Relaxed point defects in In2CdGeN4 (Pmn21)

Each is one defect in a periodic cell, named by the atoms that it adds and removes. Nearby atoms may have rearranged, and its site needn't be the most stable one. Unless it was free, the lattice is the bulk crystal's, which may come from another functional.

Cd in place of one N atom (Cd9Ge8In16N31, charge +1), loosely relaxed in r2SCAN+rVV10:
64
Lattice="6.9743 5.8587 -5.5674 6.9743 -5.8587 -5.5674 -6.9743 5.8587 -5.5674" pbc="T T T"
N 6.963 5.111 -14.584
In 5.236 3.977 -13.986
In 8.702 3.954 -14.049
N 6.966 1.194 -12.07
N 3.425 0.666 -11.756
N 5.024 3.909 -11.825
N 1.964 4.025 -11.752
N 8.826 4.052 -11.844
N 10.482 0.76 -11.74
N 3.573 6.63 -11.709
N 1.985 9.748 -11.719
In 5.097 1.782 -11.235
In 1.772 1.949 -11.238
In 8.793 1.882 -11.233
In 1.787 7.707 -11.152
Ge 3.532 4.839 -11.145
Cd 6.84 3.837 -10.486
N 3.511 -1.08 -9.275
N 10.428 -1.076 -9.26
N 3.492 4.768 -9.286
N -1.576 1.978 -9.097
N 1.547 1.969 -9.102
N 5.465 2.018 -9.081
N 8.472 2.009 -9.083
N -1.529 7.786 -9.01
N 1.538 7.76 -9.017
N 6.967 -0.677 -8.938
N -0.014 5.148 -8.92
N 6.966 5.086 -8.665
Ge -0.023 1.101 -8.6
In 5.261 -1.845 -8.37
Cd 3.476 1.008 -8.404
Cd 10.45 1.015 -8.403
Ge 6.967 1.105 -8.397
In -1.736 3.998 -8.401
In 1.714 3.995 -8.421
Cd 3.509 6.843 -8.425
Ge -0.002 6.926 -8.368
In 8.68 -1.791 -8.3
In 8.791 3.992 -8.252
In 5.119 3.996 -8.206
N 6.958 -4.676 -6.474
N 6.978 1.17 -6.53
Cd 0.326 0.051 -6.345
N 1.943 4.018 -6.262
N 4.956 -1.831 -6.249
N -1.92 3.925 -6.247
N 3.426 0.824 -6.13
N 4.981 3.943 -6.117
In 5.191 -3.88 -5.659
Cd 6.986 4.921 -5.7
Ge 3.432 -0.982 -5.594
Cd 6.94 -0.919 -5.608
In 5.228 1.894 -5.57
Ge -3.464 4.769 -5.565
Cd -0.005 4.964 -5.614
In -1.674 1.913 -5.536
Ge 3.467 4.861 -5.548
In 1.838 2.107 -5.386
N 3.47 -1.098 -3.74
N -1.519 1.959 -3.401
N 1.555 1.993 -3.289
Cd 3.501 0.968 -2.851
Ge 0.002 1.076 -2.76

Cd in place of one N atom (Cd9Ge8In16N31, charge +3), loosely relaxed in r2SCAN+rVV10:
64
Lattice="6.9743 5.8587 -5.5674 6.9743 -5.8587 -5.5674 -6.9743 5.8587 -5.5674" pbc="T T T"
N 6.998 5.126 -14.435
In 5.22 3.946 -13.913
In 8.704 3.895 -13.861
N 6.969 1.151 -12.042
In 1.753 2.094 -12.025
N 1.915 4.146 -11.927
N 4.987 3.96 -11.795
N 10.444 0.76 -11.7
N 8.912 3.952 -11.74
N 3.486 6.641 -11.684
N 1.921 9.822 -11.745
N 3.393 0.804 -11.563
In 5.208 1.922 -11.162
Ge 3.474 4.854 -11.168
Cd 6.95 4.88 -11.152
In 1.741 7.759 -11.151
In 8.727 1.9 -11.123
Cd 2.069 1.077 -9.509
N 10.501 -1.114 -9.325
N 3.443 4.696 -9.308
N 3.411 -0.999 -9.226
N -1.548 1.941 -8.987
N 8.551 1.923 -8.983
N 5.522 1.983 -9.046
N 1.519 7.765 -9.012
N 6.871 -0.685 -8.948
N 0.009 5.072 -8.879
N 6.956 5.114 -8.924
N -1.501 7.763 -8.935
In 8.662 -1.694 -8.535
In 5.219 -1.927 -8.356
Cd 10.455 0.95 -8.363
Ge 7.023 1.089 -8.364
In 1.73 3.886 -8.382
In 5.221 3.99 -8.378
Cd 3.428 6.763 -8.377
In -1.739 3.975 -8.317
In 8.666 3.96 -8.324
Ge 0.033 6.876 -8.324
Ge -0.203 0.989 -8.205
Cd 4.124 0.806 -7.934
N 6.892 -4.747 -6.523
N 6.944 1.157 -6.5
N -0.026 1.165 -6.397
N 4.993 -1.894 -6.208
N 1.949 3.925 -6.227
N -1.984 3.996 -6.179
N 5.022 3.965 -6.243
N 3.498 0.764 -5.892
In 5.179 -3.94 -5.576
Cd 6.927 -0.91 -5.575
In -1.819 1.954 -5.554
Ge -3.524 4.817 -5.563
Ge 3.496 4.83 -5.618
Cd -0.005 4.933 -5.639
Cd 6.949 4.93 -5.591
Ge 3.464 -1.077 -5.501
In 1.753 1.925 -5.496
In 5.283 1.992 -5.478
N 3.466 -1.179 -3.647
N -1.618 1.923 -3.438
N 1.497 1.967 -3.292
Cd 3.553 0.9 -2.917
Ge -0.112 1.023 -2.832

Cd in place of one N atom (Cd9Ge8In16N31, charge +5), loosely relaxed in r2SCAN+rVV10:
64
Lattice="6.9743 5.8587 -5.5674 6.9743 -5.8587 -5.5674 -6.9743 5.8587 -5.5674" pbc="T T T"
N 6.948 5.025 -14.445
In 5.185 3.869 -13.865
In 8.715 3.909 -13.915
N 6.995 1.073 -12.096
In 2.034 1.73 -12.037
N 8.906 3.939 -11.795
N 1.94 9.84 -11.775
N 10.384 0.703 -11.698
N 1.868 3.882 -11.721
N 4.967 3.921 -11.746
N 3.46 6.557 -11.665
In 8.699 1.909 -11.158
In 5.275 1.892 -11.141
Ge 3.44 4.77 -11.1
Cd 6.96 4.805 -11.094
In 1.772 7.806 -11.14
Cd 0.586 2.948 -10.079
N 3.439 -1.075 -9.271
N 10.474 -1.08 -9.179
N 3.432 4.657 -9.235
N -1.193 2.025 -9.097
N -1.473 7.787 -9.066
N 8.508 1.945 -9.032
N 5.449 1.971 -9.02
N 1.565 7.741 -9.01
N -0.015 5.076 -8.945
N 6.954 5.113 -8.879
N 6.907 -0.695 -8.84
In 5.205 -1.907 -8.373
In 8.635 -1.809 -8.421
Ge 6.977 1.116 -8.381
Cd 3.51 6.84 -8.396
Ge 0.014 6.924 -8.386
Cd 3.711 0.861 -8.286
Cd 10.336 0.956 -8.317
In 5.234 3.978 -8.326
In 8.682 3.967 -8.342
In -1.772 3.983 -8.244
Ge -0.275 0.769 -8.131
In 1.798 4.453 -7.986
N 6.969 -4.701 -6.456
N 6.979 1.313 -6.536
N 0.006 1.089 -6.39
N -3.26 6.482 -6.271
N 5.01 -1.947 -6.224
N 5 4.016 -6.191
N 3.488 0.736 -6.077
N -1.967 3.85 -6.148
N 1.919 3.93 -5.993
Cd 6.78 -0.665 -5.769
In 5.096 -4.015 -5.673
Ge 3.467 -1.097 -5.586
In 5.206 2 -5.615
Ge -3.487 4.775 -5.569
Cd 6.978 4.926 -5.579
In -1.803 1.842 -5.51
In 1.778 1.858 -5.471
Ge 3.502 4.824 -5.468
Cd -0.107 4.926 -5.507
N 3.49 -1.261 -3.733
N -1.547 1.921 -3.405
N 1.57 1.898 -3.265
Cd 3.687 0.808 -3.04
Ge -0.06 1.019 -2.782

Cd in place of one N atom (Cd9Ge8In16N31, charge -1), relaxed in r2SCAN+rVV10:
64
Lattice="6.9743 5.8587 -5.5674 6.9743 -5.8587 -5.5674 -6.9743 5.8587 -5.5674" pbc="T T T"
N 6.765 4.9 -14.449
In 8.639 4.017 -13.944
In 5.099 3.816 -13.845
N 6.958 1.191 -12.053
N 1.934 4.047 -11.931
N 8.933 3.952 -11.809
N 10.478 0.787 -11.655
N 4.948 3.924 -11.724
N 3.418 6.647 -11.726
N 1.918 9.828 -11.746
In 1.822 1.952 -11.487
Ge 3.439 4.871 -11.161
In 5.154 1.88 -11.138
In 8.731 1.92 -11.149
Cd 6.943 4.833 -11.136
In 1.733 7.786 -11.113
N 3.471 -1.083 -9.279
N 10.456 -1.132 -9.263
N 3.548 4.977 -9.306
N 5.605 1.994 -9.05
Cd 1.961 1.715 -8.951
N -1.58 1.88 -8.983
N 8.573 1.924 -9.007
N -1.567 7.697 -9.001
N 1.502 7.809 -8.982
N 6.908 -0.695 -8.9
N 0.028 5.124 -8.887
N 6.977 5.081 -8.901
In 8.645 -1.878 -8.507
In 5.259 -1.961 -8.363
Cd 10.456 0.927 -8.378
In 5.191 3.995 -8.398
Ge -0.161 0.83 -8.304
Ge 7.072 1.082 -8.347
In -1.685 3.924 -8.335
In 8.697 3.954 -8.322
Ge -0.016 6.919 -8.341
Cd 3.476 6.956 -8.321
In 1.868 4.205 -8.25
Cd 4.158 0.703 -8.084
N 6.952 -4.718 -6.582
N 6.956 1.17 -6.487
N -0.133 1.028 -6.415
N 4.981 3.981 -6.253
N -3.422 6.55 -6.314
N 5.027 -1.903 -6.222
N -1.981 3.93 -6.202
N 1.888 4.063 -6.088
N 3.501 0.737 -5.99
In 1.69 1.923 -5.731
In 5.26 -3.946 -5.558
Cd 6.989 -0.934 -5.592
In -1.837 1.89 -5.572
Ge -3.504 4.836 -5.604
Cd -0.089 4.972 -5.589
Cd 6.937 4.971 -5.574
Ge 3.482 -1.091 -5.539
In 5.232 1.987 -5.536
Ge 3.488 4.859 -5.538
N 3.503 -1.249 -3.696
N -1.55 1.924 -3.462
N 1.496 1.91 -3.528
Cd 3.438 0.876 -2.981
Ge -0.026 1.023 -2.869

Cd in place of one N atom (Cd9Ge8In16N31, charge -3), loosely relaxed in r2SCAN+rVV10:
64
Lattice="6.9743 5.8587 -5.5674 6.9743 -5.8587 -5.5674 -6.9743 5.8587 -5.5674" pbc="T T T"
N 6.767 4.949 -14.45
In 8.69 4.154 -13.95
In 5.097 3.895 -13.816
N 6.932 1.228 -12.034
N 1.965 4.023 -11.957
N 8.956 3.965 -11.805
N 1.931 9.82 -11.778
N 10.481 0.796 -11.679
N 4.945 3.928 -11.689
N 3.417 6.66 -11.678
In 1.866 1.924 -11.414
In 8.733 1.929 -11.166
Cd 0.056 4.909 -11.165
In 5.116 1.87 -11.087
Cd 6.956 4.82 -11.116
Ge 3.43 4.874 -11.13
In 1.734 7.814 -11.059
N 3.58 -1.377 -9.366
N 10.456 -1.098 -9.267
N 3.508 4.99 -9.275
N -1.679 1.849 -8.982
N 8.559 1.904 -9.026
N 5.612 1.97 -9.017
N -1.614 7.812 -8.998
N 6.945 -0.714 -8.894
Cd 1.902 1.824 -8.871
N 6.955 5.038 -8.875
N -0.083 5.294 -8.939
N 1.469 7.902 -8.938
In 8.673 -1.929 -8.534
In -1.639 3.91 -8.389
In 5.129 3.955 -8.389
In 5.323 -1.994 -8.329
Ge -0.187 0.894 -8.315
Cd 10.402 0.93 -8.329
Ge 7.065 1.07 -8.337
In 8.69 3.923 -8.338
In 1.694 4.262 -8.293
Ge -0.072 7.034 -8.331
Cd 3.456 6.994 -8.344
Cd 4.005 0.629 -8.206
N 6.999 -4.721 -6.576
N 6.992 1.168 -6.474
N -0.145 0.991 -6.406
N -3.402 6.505 -6.35
N -1.93 3.906 -6.27
N 5.056 -1.938 -6.199
N 4.989 3.992 -6.241
N 1.887 4.086 -6.075
N 3.57 0.714 -5.934
In 1.734 1.902 -5.821
In 5.28 -3.981 -5.551
In 5.242 1.976 -5.559
Ge -3.458 4.781 -5.638
Cd -0.091 4.988 -5.591
Cd 6.955 4.963 -5.57
Ge 3.516 -1.097 -5.524
In -1.814 1.902 -5.548
Ge 3.485 4.871 -5.546
N 3.502 -1.29 -3.687
N 1.51 1.87 -3.577
N -1.512 1.884 -3.438
Cd 3.462 0.856 -3.015
Ge 0.008 0.988 -2.866

Cd in place of one N atom (Cd9Ge8In16N31, charge +2, atomic moments summing to 0.7 μB), loosely relaxed in r2SCAN+rVV10:
64
Lattice="6.9743 5.8587 -5.5674 6.9743 -5.8587 -5.5674 -6.9743 5.8587 -5.5674" pbc="T T T"
N 6.974 5.153 -14.49
In 5.218 3.966 -14.016
In 8.731 3.963 -14.022
N 6.973 1.173 -12.072
Cd 6.999 5.749 -11.99
N 3.45 0.71 -11.751
N 10.493 0.715 -11.752
N 2.009 4.02 -11.793
N 5.122 4.012 -11.821
N 8.822 4.022 -11.824
N 3.552 6.653 -11.708
N 1.979 9.784 -11.669
In 5.128 1.841 -11.256
In 8.814 1.849 -11.255
In 1.794 1.97 -11.235
Ge 3.556 4.859 -11.158
In 1.768 7.723 -11.139
Cd 6.963 3.764 -10.368
N 3.523 -1.063 -9.261
N 10.425 -1.062 -9.259
N 3.504 4.762 -9.298
N -1.581 1.998 -9.09
N 1.574 1.996 -9.087
N 5.479 2.026 -9.087
N 8.467 2.026 -9.088
N -1.537 7.782 -9.005
N 1.536 7.779 -9.006
N 6.974 -0.684 -8.93
N -0.002 5.157 -8.939
Ge -0.005 1.155 -8.686
N 6.973 5.082 -8.602
In 5.267 -1.839 -8.354
Cd 3.505 1.015 -8.402
Cd 10.439 1.016 -8.402
Ge 6.973 1.099 -8.394
In -1.728 4.031 -8.405
In 1.725 4.031 -8.406
Cd 3.504 6.839 -8.435
Ge -0.001 6.931 -8.369
In 8.681 -1.835 -8.347
In 5.12 3.997 -8.195
In 8.824 3.997 -8.201
N 6.972 -4.651 -6.462
N 6.975 1.17 -6.528
N -1.93 3.954 -6.251
N 1.931 3.959 -6.252
N 4.961 -1.838 -6.232
N 3.424 0.8 -6.14
N 4.995 3.93 -6.096
In 5.176 -3.887 -5.669
Cd 6.976 4.936 -5.69
Ge 3.42 -0.995 -5.592
Cd 6.971 -0.926 -5.627
In 5.209 1.868 -5.57
Cd 0 4.957 -5.606
In -1.723 1.96 -5.522
In 1.733 1.972 -5.51
Ge -3.456 4.81 -5.549
Ge 3.454 4.816 -5.546
N 3.469 -1.095 -3.733
N -1.524 1.962 -3.395
N 1.526 1.965 -3.386
Cd 3.471 0.98 -2.866
Ge 0 1.074 -2.755

Cd in place of one N atom (Cd9Ge8In16N31, charge +4, atomic moments summing to 0.6 μB), loosely relaxed in r2SCAN+rVV10:
64
Lattice="6.9743 5.8587 -5.5674 6.9743 -5.8587 -5.5674 -6.9743 5.8587 -5.5674" pbc="T T T"
N 6.951 5.047 -14.433
In 5.203 3.884 -13.871
In 8.707 3.915 -13.922
N 6.989 1.097 -12.089
In 2.033 1.754 -12.056
N 8.902 3.933 -11.796
N 1.931 9.831 -11.782
N 10.404 0.714 -11.686
N 1.874 3.891 -11.726
N 4.965 3.917 -11.748
N 3.453 6.563 -11.684
In 1.754 7.787 -11.156
In 5.267 1.891 -11.125
In 8.704 1.902 -11.144
Ge 3.442 4.784 -11.11
Cd 6.956 4.821 -11.114
Cd 0.732 2.729 -9.907
N 3.432 -1.062 -9.28
N 10.484 -1.083 -9.183
N 3.471 4.725 -9.242
N -1.458 7.789 -9.076
N 8.492 1.94 -9.013
N -1.408 1.952 -9.044
N 5.424 1.958 -8.994
N 1.56 7.746 -9.019
N 6.912 -0.696 -8.882
N 0.004 5.061 -8.91
N 6.96 5.13 -8.886
In 5.202 -1.868 -8.379
In 8.645 -1.779 -8.415
Cd 10.405 0.993 -8.354
Ge 6.962 1.094 -8.364
In 8.683 3.971 -8.352
Ge 0.022 6.915 -8.379
Cd 3.503 6.863 -8.378
Cd 3.566 0.93 -8.338
In -1.772 3.974 -8.269
In 5.247 3.984 -8.332
Ge -0.194 0.844 -8.168
In 1.84 4.363 -8.015
N 6.972 1.211 -6.514
N 6.966 -4.703 -6.449
N -0.004 1.099 -6.387
N -3.268 6.486 -6.281
N 4.998 -1.922 -6.239
N -1.974 3.858 -6.162
N 5.007 3.995 -6.195
N 3.463 0.749 -6.099
N 1.929 3.943 -5.993
In 5.111 -3.972 -5.656
Cd 6.851 -0.792 -5.682
Ge 3.458 -1.078 -5.6
In 5.21 1.96 -5.634
Ge -3.494 4.776 -5.58
Cd 6.973 4.924 -5.565
In -1.814 1.846 -5.522
In 1.762 1.872 -5.465
Ge 3.515 4.828 -5.47
Cd -0.1 4.927 -5.545
N 3.485 -1.238 -3.744
N -1.55 1.948 -3.41
N 1.564 1.917 -3.257
Cd 3.691 0.826 -3.043
Ge -0.069 1.038 -2.78

Cd in place of one N atom (Cd9Ge8In16N31, charge -2, atomic moments summing to 0.6 μB), loosely relaxed in r2SCAN+rVV10:
64
Lattice="6.9743 5.8587 -5.5674 6.9743 -5.8587 -5.5674 -6.9743 5.8587 -5.5674" pbc="T T T"
N 6.779 4.932 -14.454
In 8.665 4.073 -13.945
In 5.107 3.864 -13.834
N 6.942 1.21 -12.046
N 1.95 4.03 -11.942
N 8.945 3.955 -11.806
N 1.926 9.819 -11.763
N 10.479 0.791 -11.669
N 4.947 3.926 -11.709
N 3.418 6.653 -11.701
In 1.844 1.933 -11.432
In 8.73 1.921 -11.156
In 5.133 1.877 -11.112
Cd 6.951 4.824 -11.123
Ge 3.434 4.872 -11.147
In 1.731 7.796 -11.087
N 3.535 -1.251 -9.321
N 10.459 -1.114 -9.263
N 3.53 4.988 -9.292
N -1.634 1.863 -8.982
N 8.565 1.911 -9.016
N 5.612 1.981 -9.035
N -1.594 7.762 -9.006
N 1.484 7.847 -8.96
N 6.929 -0.708 -8.894
Cd 1.929 1.818 -8.89
N 6.963 5.055 -8.884
N -0.039 5.214 -8.915
In 8.663 -1.908 -8.519
Cd 10.426 0.929 -8.351
In -1.669 3.916 -8.363
In 5.155 3.969 -8.392
In 5.299 -1.983 -8.339
Ge -0.168 0.871 -8.316
Ge 7.067 1.074 -8.341
In 8.692 3.935 -8.331
In 1.778 4.274 -8.259
Ge -0.053 6.98 -8.338
Cd 3.471 6.98 -8.334
Cd 4.068 0.658 -8.171
N 6.98 -4.718 -6.579
N 6.973 1.167 -6.479
N -0.135 1.004 -6.414
N -3.413 6.523 -6.325
N 5.043 -1.925 -6.205
N -1.954 3.913 -6.238
N 4.984 3.986 -6.245
N 1.884 4.083 -6.076
N 3.536 0.721 -5.977
In 1.714 1.916 -5.783
In 5.271 -3.967 -5.554
Cd 7.011 -0.944 -5.597
In -1.821 1.89 -5.561
In 5.23 1.976 -5.557
Ge -3.479 4.801 -5.62
Cd -0.097 4.983 -5.585
Cd 6.948 4.964 -5.578
Ge 3.499 -1.094 -5.533
Ge 3.488 4.866 -5.539
N 3.499 -1.262 -3.691
N 1.503 1.889 -3.56
N -1.526 1.901 -3.451
Cd 3.447 0.872 -2.99
Ge -0.004 1.003 -2.868

Cd in place of one Ge atom (Cd9Ge7In16N32, charge -2), relaxed in r2SCAN+rVV10:
64
Lattice="6.9743 5.8587 -5.5674 6.9743 -5.8587 -5.5674 -6.9743 5.8587 -5.5674" pbc="T T T"
N 6.973 4.796 -14.588
In 5.243 3.895 -13.934
In 8.704 3.896 -13.934
N 6.973 1.156 -12.063
N 4.996 3.922 -11.785
N 8.952 3.922 -11.786
N 1.953 4.004 -11.806
N 1.979 9.786 -11.814
N 3.49 0.733 -11.701
N 10.456 0.733 -11.702
N 3.488 6.626 -11.681
In 1.778 1.94 -11.161
In 5.2 1.886 -11.141
In 8.746 1.887 -11.14
Ge 3.493 4.839 -11.142
Cd 6.973 4.874 -11.145
In 1.758 7.765 -11.142
N 3.483 -1.164 -9.284
N 10.463 -1.164 -9.284
N 3.529 4.791 -9.286
N -1.807 2.044 -9.092
N 1.801 2.042 -9.091
N 5.456 1.912 -9.009
N 8.489 1.913 -9.009
N -1.551 7.694 -9.009
N 1.548 7.694 -9.008
N 6.973 -0.726 -8.919
N -0.001 5.088 -8.875
N 6.973 5.107 -8.846
In 5.25 -1.871 -8.362
In 8.696 -1.872 -8.363
Cd 3.502 0.927 -8.371
Cd 10.442 0.927 -8.37
Cd -0.004 1.025 -8.383
Ge 6.973 1.056 -8.36
In 5.234 3.949 -8.376
In 8.713 3.95 -8.377
In -1.775 3.977 -8.369
In 1.773 3.976 -8.37
Cd 3.506 6.819 -8.371
Ge -0.001 6.879 -8.361
N 6.973 -4.702 -6.477
N 6.973 1.145 -6.495
N 5.02 -1.855 -6.237
N -0.002 1.091 -6.203
N 4.993 3.928 -6.246
N -1.951 3.963 -6.209
N 1.949 3.963 -6.211
N 3.483 0.767 -6.114
In 5.193 -3.919 -5.595
Ge 3.48 -1.019 -5.574
Cd 6.974 -0.939 -5.568
In 5.214 1.906 -5.574
Ge -3.49 4.812 -5.578
Ge 3.488 4.812 -5.578
Cd -0.001 4.915 -5.62
Cd 6.973 4.91 -5.629
In -1.758 1.919 -5.54
In 1.755 1.919 -5.542
N 3.444 -1.066 -3.718
N -1.539 1.944 -3.376
N 1.535 1.944 -3.377
Cd 3.464 0.962 -2.803
Ge -0.001 1.057 -2.777

Cd in place of one Ge atom (Cd9Ge7In16N32, charge -1, atomic moments summing to 0.8 μB), relaxed in r2SCAN+rVV10:
64
Lattice="6.9743 5.8587 -5.5674 6.9743 -5.8587 -5.5674 -6.9743 5.8587 -5.5674" pbc="T T T"
N 6.974 4.819 -14.607
In 5.223 3.906 -13.929
In 8.724 3.905 -13.929
N 6.973 1.152 -12.061
N 5.004 3.936 -11.785
N 8.943 3.936 -11.786
N 1.952 3.989 -11.799
N 1.978 9.792 -11.811
N 3.501 0.734 -11.706
N 10.445 0.733 -11.706
N 3.483 6.622 -11.672
In 1.788 1.928 -11.177
In 5.207 1.894 -11.143
In 8.74 1.894 -11.142
Ge 3.488 4.833 -11.142
Cd 6.973 4.889 -11.146
In 1.754 7.768 -11.147
N 3.489 -1.158 -9.284
N 10.458 -1.158 -9.284
N 3.509 4.771 -9.282
N -1.813 2.014 -9.087
N 1.809 2.012 -9.086
N 5.459 1.92 -9.011
N 8.486 1.92 -9.011
N -1.54 7.716 -9.009
N 1.538 7.715 -9.009
N 6.973 -0.727 -8.913
N -0.002 5.086 -8.881
N 6.972 5.114 -8.859
In 5.253 -1.878 -8.36
In 8.693 -1.877 -8.361
Cd 3.537 0.922 -8.361
Cd 10.409 0.922 -8.361
Cd -0.003 1.044 -8.385
Ge 6.973 1.058 -8.36
In -1.768 3.969 -8.356
In 1.763 3.969 -8.355
In 5.236 3.954 -8.377
In 8.709 3.955 -8.377
Cd 3.494 6.813 -8.376
Ge -0.001 6.882 -8.354
N 6.973 -4.706 -6.475
N 6.973 1.143 -6.495
N 5.02 -1.869 -6.231
N -0.001 1.121 -6.228
N 4.994 3.934 -6.243
N -1.948 3.957 -6.207
N 1.946 3.957 -6.207
N 3.489 0.764 -6.105
Cd 6.973 4.908 -5.662
In 5.184 -3.931 -5.61
Ge 3.484 -1.025 -5.574
Cd 6.973 -0.939 -5.576
In 5.218 1.909 -5.579
Ge -3.486 4.814 -5.58
Ge 3.484 4.814 -5.58
Cd -0.001 4.918 -5.609
In -1.768 1.918 -5.529
In 1.766 1.917 -5.529
N 3.461 -1.085 -3.714
N -1.545 1.935 -3.372
N 1.541 1.936 -3.373
Cd 3.477 0.957 -2.809
Ge -0.002 1.059 -2.776

Cd in place of one In atom (Cd9Ge8In15N32, charge -1), relaxed in r2SCAN+rVV10:
64
Lattice="6.9743 5.8587 -5.5674 6.9743 -5.8587 -5.5674 -6.9743 5.8587 -5.5674" pbc="T T T"
N 6.973 5.109 -14.463
In 5.244 3.955 -13.931
In 8.707 3.959 -13.944
N 6.982 1.157 -12.063
N 5.012 3.949 -11.788
N 8.938 3.949 -11.798
N 1.945 4.03 -11.806
N 1.972 9.795 -11.788
N 3.56 0.698 -11.723
N 10.455 0.753 -11.675
N 3.497 6.627 -11.687
In 5.201 1.9 -11.154
Ge 3.476 4.829 -11.154
Cd 6.972 4.895 -11.167
In 1.76 7.758 -11.152
Cd 1.773 1.899 -11.127
In 8.736 1.911 -11.145
N 3.499 -1.155 -9.287
N 10.46 -1.143 -9.279
N 3.489 4.735 -9.282
N -1.53 1.904 -9.001
N 5.444 1.914 -9.005
N 8.506 1.911 -9.002
N -1.537 7.771 -9.006
N 1.528 7.77 -9.007
N 6.974 -0.746 -8.909
N 1.54 1.909 -8.897
N -0.004 5.117 -8.897
N 6.973 5.098 -8.915
In 5.254 -1.909 -8.363
Cd 3.483 0.937 -8.402
Cd 10.464 0.938 -8.382
Ge 6.972 1.043 -8.361
In -1.727 3.95 -8.368
In 1.73 3.951 -8.377
In 5.241 3.957 -8.364
In 8.702 3.957 -8.359
Cd 3.484 6.805 -8.372
Ge -0.005 6.908 -8.359
In 8.702 -1.917 -8.35
Ge 0.007 1.045 -8.339
N 6.921 -4.751 -6.523
N -0.011 1.11 -6.47
N 6.968 1.151 -6.498
N 5.019 -1.907 -6.219
N -1.928 3.922 -6.226
N 1.956 3.96 -6.223
N 5.021 3.953 -6.218
N 3.489 0.749 -6.118
In 5.229 -3.957 -5.583
Ge 3.49 -1.04 -5.577
Cd 6.98 -0.946 -5.597
In -1.753 1.896 -5.572
In 1.753 1.908 -5.601
In 5.212 1.909 -5.581
Ge -3.459 4.806 -5.591
Ge 3.487 4.819 -5.575
Cd 0.003 4.926 -5.605
Cd 7 4.942 -5.599
N 3.487 -1.146 -3.714
N 1.514 1.908 -3.46
N -1.544 1.909 -3.44
Cd 3.464 0.947 -2.805
Ge -0.013 1.035 -2.793

Ge in place of one N atom (Cd8Ge9In16N31, charge +1, atomic moments summing to 1.4 μB), loosely relaxed in r2SCAN+rVV10:
64
Lattice="6.9743 5.8587 -5.5674 6.9743 -5.8587 -5.5674 -6.9743 5.8587 -5.5674" pbc="T T T"
N 6.877 5.055 -14.439
In 5.155 3.931 -13.889
In 8.671 3.991 -13.944
N 6.962 1.175 -12.067
N 1.926 4.027 -11.907
N 4.957 3.939 -11.759
N 8.916 3.959 -11.811
N 1.918 9.828 -11.771
N 10.453 0.774 -11.684
N 3.431 6.634 -11.691
In 1.856 1.924 -11.581
In 5.182 1.894 -11.155
In 8.722 1.924 -11.153
Ge 3.437 4.848 -11.168
Cd 6.943 4.837 -11.136
In 1.716 7.787 -11.141
N 3.487 -1.17 -9.306
N 10.447 -1.103 -9.281
N 3.475 4.83 -9.294
Ge 1.767 1.871 -9.058
N -1.605 1.902 -8.979
N 8.508 1.93 -9.014
N 5.499 1.965 -9.036
N -1.561 7.805 -9.024
N 1.499 7.801 -9.004
N 6.913 -0.709 -8.917
N 6.953 5.094 -8.902
N -0.074 5.183 -8.922
In 8.653 -1.853 -8.482
In 5.255 -1.944 -8.355
Cd 10.402 0.955 -8.366
Ge 6.997 1.074 -8.362
In -1.746 3.953 -8.353
In 5.201 3.984 -8.381
Cd 3.463 6.901 -8.356
Ge -0.045 6.971 -8.358
In 8.676 3.961 -8.342
Cd 3.865 0.748 -8.226
Ge -0.195 0.945 -8.221
In 1.722 4.32 -8.241
N 6.947 -4.724 -6.541
N 6.946 1.153 -6.502
N -0.105 1.066 -6.374
N -3.407 6.548 -6.293
N 5.007 -1.91 -6.219
N -1.974 3.926 -6.222
N 4.988 3.978 -6.245
N 1.906 4.004 -6.142
N 3.478 0.754 -6.035
In 5.224 -3.952 -5.567
Ge 3.467 -1.07 -5.564
Cd 6.964 -0.938 -5.613
In 1.701 1.909 -5.623
In 5.219 1.961 -5.58
Ge -3.5 4.817 -5.613
Ge 3.487 4.851 -5.562
Cd 6.944 4.95 -5.578
Cd -0.087 4.965 -5.593
In -1.841 1.91 -5.545
N 3.464 -1.199 -3.717
N -1.563 1.907 -3.432
N 1.502 1.92 -3.449
Cd 3.49 0.908 -2.974
Ge -0.037 1.024 -2.835

Ge in place of one N atom (Cd8Ge9In16N31, charge +3), loosely relaxed in r2SCAN+rVV10:
64
Lattice="6.9743 5.8587 -5.5674 6.9743 -5.8587 -5.5674 -6.9743 5.8587 -5.5674" pbc="T T T"
N 6.987 5.036 -14.472
In 5.246 3.943 -13.909
In 8.743 3.989 -13.885
N 7.004 1.191 -11.923
N 1.975 3.908 -11.841
N 5.006 3.947 -11.782
N 1.989 9.826 -11.799
N 10.446 0.756 -11.672
N 8.905 3.978 -11.733
N 3.47 6.598 -11.688
N 3.497 0.771 -11.644
Ge 3.457 4.811 -11.156
Cd 6.949 4.925 -11.158
In 1.777 7.79 -11.153
In 1.747 1.911 -11.102
In 5.195 1.933 -11.085
In 8.8 1.942 -11.077
Ge -1.446 5.716 -9.688
N 10.497 -1.207 -9.306
N 3.466 -1.063 -9.252
N 3.41 4.701 -9.291
N -1.553 1.766 -9.053
N 1.486 1.922 -8.973
N 5.447 1.953 -8.964
N 8.563 1.961 -8.967
N -1.477 7.629 -9.001
N 1.601 7.803 -8.987
N 7.001 5.122 -8.91
N 6.99 -0.712 -8.833
In 5.223 -1.913 -8.469
In 8.723 -1.929 -8.433
Cd 10.426 0.845 -8.372
Ge -0.007 0.967 -8.361
Cd 3.483 1.006 -8.376
Ge 7.004 1.112 -8.371
In 5.232 4.016 -8.406
In 8.728 4.002 -8.355
In 1.645 3.977 -8.343
Cd 3.507 6.766 -8.348
Ge 0.169 7.023 -8.164
In -1.796 3.575 -8.093
N 7.004 -4.719 -6.49
N -0.033 1.136 -6.512
N 7.002 1.205 -6.507
N 4.961 -1.982 -6.334
N 5.031 4.042 -6.265
N 1.944 3.955 -6.216
Cd 7.002 -1.015 -6.073
N 3.501 0.77 -6.089
N -1.939 3.921 -6.05
In 5.214 2.033 -5.757
Ge 3.494 -1.052 -5.666
In 5.221 -3.979 -5.633
In 1.731 1.896 -5.626
Ge 3.482 4.833 -5.596
Cd 7.007 4.927 -5.604
In -1.766 1.802 -5.496
Ge -3.502 4.847 -5.537
Cd 0.03 4.927 -5.529
N 3.699 -1.079 -3.705
N 1.492 1.916 -3.492
N -1.543 1.881 -3.397
Ge 0.001 1.045 -2.777
Cd 3.31 1.035 -2.68
